Relaxed surfaces of Ba2Zr2Si3O12 (P213)

Miller indices refer to the conventional cell with roughly a = 10.5 Å. A slab's termination, or an adsorbate's site, needn't be the most stable one. Unless it was free, the lattice is the bulk crystal's, which may come from another functional.

A (110) slab (16 Ba, 96 O, 24 Si and 16 Zr atoms), relaxed in r2SCAN with the first 64 atoms held:
152
Lattice="10.3318 0 0 0 14.6113 0 0 0 30.5159" pbc="T T F"
O 0.153 13.024 12.079
O 7.16 1.644 12.205
O 0.661 9.537 12.239
Si 8.152 2.932 12.369
O 0.162 5.427 12.592
Si 2.18 9.896 12.711
Ba 5.691 10.959 12.689
O 4.182 6.74 12.854
O 8.483 11.311 12.85
O 2.417 11.424 13.183
O 5.719 13.986 13.224
Ba 4.641 2.911 13.432
Ba 7.019 6.274 13.432
Zr 9.252 9.432 13.432
Zr 1.702 13.365 13.432
O 1.848 3.071 13.784
O 7.915 3.405 13.897
O 0.984 0.578 13.997
O 2.574 9.008 13.99
Si 0.241 6.086 14.081
O 9.779 7.514 14.057
Ba 8.478 0 14.463
O 7.454 9.157 14.45
O 1.774 6.169 14.556
O 3.392 13.487 14.568
Zr 3.464 7.306 14.678
Si 4.925 13.962 14.652
Si 1.261 1.941 14.802
O 5.013 8.658 15.019
O 0.504 12.776 15.032
O 9.827 5.253 15.249
O 10.17 10.119 15.206
O 5.004 0.84 15.31
O 4.661 5.705 15.267
O 10.179 2.301 15.497
O 5.67 12.794 15.484
Si 6.427 9.018 15.714
Zr 8.63 3.653 15.838
Si 10.09 11.608 15.864
O 8.558 12.083 15.948
O 6.94 4.79 15.96
O 2.288 1.801 16.066
Ba 3.312 10.959 16.053
Si 5.407 4.873 16.435
O 7.74 1.95 16.526
O 4.613 3.445 16.459
O 6.15 10.381 16.519
O 2.749 7.554 16.619
O 7.014 7.887 16.732
Zr 4.086 1.527 17.084
Ba 1.854 4.684 17.084
Ba 9.807 8.048 17.084
Zr 6.867 12.205 17.084
O 0.553 11.584 17.292
O 7.582 14.146 17.333
O 9.348 4.219 17.662
O 3.317 14.259 17.666
Ba 0.525 0 17.826
Si 7.346 1.062 17.805
O 5.328 5.532 17.924
Si 2.986 8.027 18.147
O 5.826 1.421 18.277
O 1.994 9.315 18.311
O 5.319 12.546 18.436
O 9.924 11.213 7.591
O 4.509 1.464 7.744
O 6.699 11.696 8.277
O 4.658 13.425 8.359
Ba 3.142 3.339 8.511
O 5.165 4.655 8.565
Zr 8.458 10.815 8.642
Si 5.048 0.379 8.725
O 8.364 5.111 8.856
Ba 1.716 11.78 8.894
O 9.237 2.557 8.986
O 4.243 10.897 9.027
Si 5.345 12.098 9.064
O 2.106 9 9.244
O 6.578 0.357 9.347
O 8.422 8.875 9.304
O 1.835 14.404 9.533
Si 9.181 3.974 9.646
Zr 6.517 5.128 9.743
Ba 9.674 0.441 9.908
Zr 3.888 8.955 9.873
O 0.314 4.493 10.123
O 4.333 0.683 10.275
O 3.893 6.892 10.264
O 6.82 6.991 10.349
O 9.18 11.747 10.253
Ba 0.328 7.378 10.364
Si 7.366 8.491 10.505
O 6.087 9.468 10.567
O 5.661 12.58 10.619
Si 2.686 0.542 10.664
O 2.133 2.087 10.86
O 7.999 3.975 11.056
Zr 6.276 14.458 11.302
O 2.835 4.767 11.542
Si 4.038 5.86 11.512
O 5.407 4.895 11.558
O 3.374 9.655 11.624
O 8.069 13.653 11.703
Si 9.074 12.348 11.752
Zr 1.126 3.669 11.899
O 8.278 8.457 11.863
O 2.797 14.365 12.044
O 9.715 2.487 12.144
O 4.549 8.472 18.372
O 7.963 11.205 18.472
Zr 6.292 7.29 18.617
O 3.112 2.501 18.652
O 2.904 11.917 18.813
Si 3.908 13.222 18.764
O 8.54 1.303 18.892
Si 9.204 5.098 19.004
O 0.241 6.063 18.958
O 8.001 6.191 18.974
Zr 1.11 11.112 19.213
O 2.834 6.983 19.46
O 7.299 8.871 19.656
O 0.921 1.49 19.949
Si 7.852 10.417 19.852
O 0.495 12.989 19.897
Si 2.2 2.468 20.011
Ba 5.494 3.581 20.152
O 1.654 3.968 20.167
O 9.499 10.275 20.241
O 9.059 4.067 20.252
O 4.014 13.823 20.263
O 5.48 6.466 20.393
Zr 9.054 2.004 20.643
Ba 4.508 10.518 20.608
Zr 1.351 5.831 20.773
Si 4.015 6.985 20.87
O 7.001 11.166 20.983
O 3.256 2.084 21.211
O 1.412 10.601 21.169
O 7.271 1.959 21.272
O 9.408 0.061 21.489
O 4.072 8.402 21.53
Si 0.179 13.472 21.452
Ba 6.882 13.79 21.622
O 3.198 5.847 21.66
Si 10.214 10.579 21.791
Zr 3.292 0.143 21.874
O 10.33 6.303 21.951
Ba 8.307 7.62 22.005
O 9.824 12.145 22.157
O 1.533 13.874 22.239
O 9.675 9.495 22.772
O 4.758 14.357 22.924

A (100) slab (8 Ba, 48 O, 12 Si and 8 Zr atoms), relaxed in r2SCAN with the first 26 atoms held:
76
Lattice="10.3318 0 0 0 10.3318 0 0 0 26.1491" pbc="T T F"
O 1.848 10.17 11.152
O 6.94 2.592 11.476
Zr 6.246 6.246 11.571
Si 5.407 2.986 11.752
Zr 8.63 1.702 12.193
Ba 1.854 3.312 12.345
O 5.328 4.505 12.34
O 2.592 6.15 12.266
O 8.044 5.719 12.485
Si 1.261 10.09 12.671
O 4.613 1.994 12.78
O 10.179 0.504 12.908
O 9.348 3.392 13.083
O 0.984 8.558 13.066
O 0.153 5.67 13.241
O 5.719 7.16 13.37
Si 9.071 4.925 13.478
O 2.288 0.553 13.664
Ba 8.478 8.478 13.804
O 5.004 9.671 13.809
O 7.74 0.984 13.883
Zr 1.702 6.867 13.956
Si 4.925 8.152 14.397
Zr 4.086 1.08 14.578
O 3.392 7.757 14.674
O 8.483 5.004 14.997
O 4.367 4.459 8.037
O 1.992 9.333 8.282
O 4.25 1.345 8.453
O 1.327 2.418 8.504
O 9.103 3.181 8.507
Ba 6.995 1.741 8.61
Zr 3.189 2.865 8.67
O 9.854 0.577 8.938
O 6.835 9.618 8.859
Si 10.174 2.152 9.145
Ba 4.22 9.239 9.39
Si 4.982 4.854 9.455
Zr 0.701 9.298 9.58
O 6.518 5.201 9.719
O 9.159 8.242 9.654
Ba 9.551 5.435 9.857
O 1.611 7.22 10.033
Si 7.791 9.083 10.043
O 2.146 4.589 10.111
O 4.225 6.165 10.186
O 4.646 3.337 10.259
Si 2.546 6.082 10.651
O 10.14 2.475 10.761
O 6.858 7.971 10.858
O 8.115 10.297 11.095
O 2.217 5.132 15.054
O 3.474 2.805 15.292
O 0.192 7.641 15.388
Si 7.786 0.916 15.498
O 5.686 8.503 15.89
O 6.107 0.999 15.964
O 8.186 9.755 16.038
O 8.72 2.054 16.116
Si 2.541 3.917 16.106
Ba 0.78 0.269 16.292
O 3.813 0.035 16.43
O 1.173 3.076 16.495
Zr 9.631 4.132 16.569
Si 5.35 10.02 16.694
Ba 6.112 4.073 16.759
Si 0.158 7.318 17.004
O 0.478 5.743 17.211
O 3.497 4.452 17.29
Ba 3.337 6.907 17.539
Zr 7.142 8.031 17.479
O 9.005 7.583 17.645
O 1.229 8.347 17.642
O 6.082 6.511 17.696
O 8.34 4.167 17.867
O 5.965 9.624 18.112
